Relaxed structures from a DFT study of ZrCl4 adsorbed on Ge(100)-(2×1), with one H on each dimer atom

They can include metastable forms and reference structures, such as a clean host or a free molecule. Learned potentials proposed many of the starting structures, and made any amorphous part.

A slab (Cl4Ge56H24Zr), relaxed in r2SCAN+rVV10 with the first 32 atoms held:
85
Lattice="11.3135 0 0 0 11.3135 0 0 0 32" pbc="T T F"
H 3.677 0.849 5.007
H 9.331 0.846 5
H 4.808 1.98 5.007
H 10.467 1.982 5
H 0.846 3.674 5
H 6.505 3.677 5.007
H 1.982 4.811 5
H 7.637 4.808 5.007
H 3.674 6.503 5
H 9.334 6.505 5.007
H 4.811 7.639 5
H 10.465 7.637 5.007
H 0.849 9.334 5.007
H 6.503 9.331 5
H 1.98 10.465 5.007
H 7.639 10.467 5
Ge 2.828 0 5.937
Ge 8.485 0 5.937
Ge 0 2.828 5.937
Ge 5.657 2.828 5.937
Ge 2.828 5.657 5.937
Ge 8.485 5.657 5.937
Ge 0 8.485 5.937
Ge 5.657 8.485 5.937
Ge 1.414 1.414 7.352
Ge 7.071 1.414 7.352
Ge 4.243 4.243 7.352
Ge 9.899 4.243 7.352
Ge 1.414 7.071 7.352
Ge 7.071 7.071 7.352
Ge 4.243 9.899 7.352
Ge 9.899 9.899 7.352
Ge 11.292 0.022 8.76
Ge 2.806 2.85 8.76
Ge 8.509 2.809 8.758
Ge 0.019 5.633 8.758
Ge 5.633 5.679 8.758
Ge 2.852 8.462 8.756
Ge 8.463 8.509 8.758
Ge 5.679 11.29 8.756
Ge 4.244 1.411 10.083
Ge 7.07 4.244 10.082
Ge 9.897 7.071 10.082
Ge 1.419 9.897 10.083
Ge 9.905 1.424 10.254
Ge 1.405 4.237 10.255
Ge 4.24 7.07 10.254
Ge 7.072 9.902 10.254
Ge 2.826 0.003 11.447
Ge 5.665 2.822 11.442
Ge 8.471 5.67 11.447
Ge 0.006 8.477 11.442
Ge 8.496 0.006 11.705
Ge 0.003 2.826 11.735
Ge 2.824 5.645 11.707
Ge 5.653 8.488 11.709
Ge 1.505 1.325 13.025
Ge 6.993 1.484 13.007
Ge 4.32 4.148 12.985
Ge 9.801 4.336 13.003
Ge 7.139 7 13.011
Ge 1.346 7.15 13.009
Ge 9.994 9.825 12.982
Ge 4.16 9.98 12.995
Ge 7.916 3.388 14.248
Ge 10.746 6.229 14.239
Ge 5.132 0.52 14.261
Ge 3.381 2.29 14.268
Ge 6.145 5.143 14.26
Ge 8.993 8.004 14.256
Ge 2.306 9.013 14.264
Ge 0.536 10.766 14.268
H 5.517 0.135 15.699
H 3.051 2.674 15.716
H 8.31 3.027 15.713
H 5.724 5.495 15.691
H 11.106 5.839 15.713
H 8.64 8.427 15.686
H 2.69 8.627 15.701
H 0.148 11.102 15.714
Cl 0.035 2.846 15.824
Cl 8.403 5.773 17.071
Zr 10.129 4.189 17.34
Cl 0.423 5.242 18.644
Cl 9.19 2.608 18.76

A slab (Cl4Ge56H24Zr), relaxed in r2SCAN+rVV10 with the first 32 atoms held:
85
Lattice="11.3135 0 0 0 11.3135 0 0 0 32" pbc="T T F"
H 3.677 0.849 5.007
H 9.331 0.846 5
H 4.808 1.98 5.007
H 10.467 1.982 5
H 0.846 3.674 5
H 6.505 3.677 5.007
H 1.982 4.811 5
H 7.637 4.808 5.007
H 3.674 6.503 5
H 9.334 6.505 5.007
H 4.811 7.639 5
H 10.465 7.637 5.007
H 0.849 9.334 5.007
H 6.503 9.331 5
H 1.98 10.465 5.007
H 7.639 10.467 5
Ge 2.828 0 5.937
Ge 8.485 0 5.937
Ge 0 2.828 5.937
Ge 5.657 2.828 5.937
Ge 2.828 5.657 5.937
Ge 8.485 5.657 5.937
Ge 0 8.485 5.937
Ge 5.657 8.485 5.937
Ge 1.414 1.414 7.352
Ge 7.071 1.414 7.352
Ge 4.243 4.243 7.352
Ge 9.899 4.243 7.352
Ge 1.414 7.071 7.352
Ge 7.071 7.071 7.352
Ge 4.243 9.899 7.352
Ge 9.899 9.899 7.352
Ge 11.29 0.022 8.758
Ge 8.506 2.806 8.756
Ge 2.807 2.852 8.759
Ge 0.024 5.635 8.758
Ge 5.632 5.678 8.758
Ge 2.85 8.462 8.757
Ge 8.464 8.507 8.759
Ge 5.679 11.292 8.759
Ge 4.244 1.417 10.086
Ge 7.072 4.243 10.081
Ge 9.904 7.072 10.084
Ge 1.411 9.895 10.081
Ge 9.898 1.416 10.251
Ge 1.419 4.246 10.257
Ge 4.237 7.068 10.254
Ge 7.071 9.9 10.254
Ge 8.487 5.657 11.437
Ge 2.826 11.31 11.438
Ge 5.662 2.83 11.45
Ge 0.004 8.481 11.453
Ge 8.488 0.001 11.712
Ge 11.308 2.837 11.707
Ge 2.822 5.664 11.728
Ge 5.653 8.481 11.706
Ge 1.475 1.322 12.989
Ge 6.999 1.499 13.008
Ge 4.346 4.184 13.01
Ge 9.814 4.33 13
Ge 7.154 6.989 12.988
Ge 1.325 7.155 13.029
Ge 9.983 9.82 13
Ge 4.153 9.971 12.993
Ge 3.389 2.266 14.183
Ge 5.147 0.499 14.254
Ge 7.966 3.359 14.271
Ge 6.216 5.133 14.272
Ge 10.759 6.194 14.27
Ge 9.004 7.963 14.252
Ge 2.296 9.024 14.275
Ge 0.526 10.782 14.271
H 5.486 0.128 15.704
H 2.962 2.611 15.651
H 8.354 2.985 15.71
H 5.861 5.541 15.708
H 11.088 5.816 15.72
H 8.616 8.34 15.692
H 2.684 8.674 15.719
H 0.145 11.173 15.706
Cl 2.748 5.524 16.172
Cl 5.328 2.806 17.413
Zr 3.184 3.733 17.627
Cl 1.409 2.235 17.922
Cl 3.302 4.801 19.691
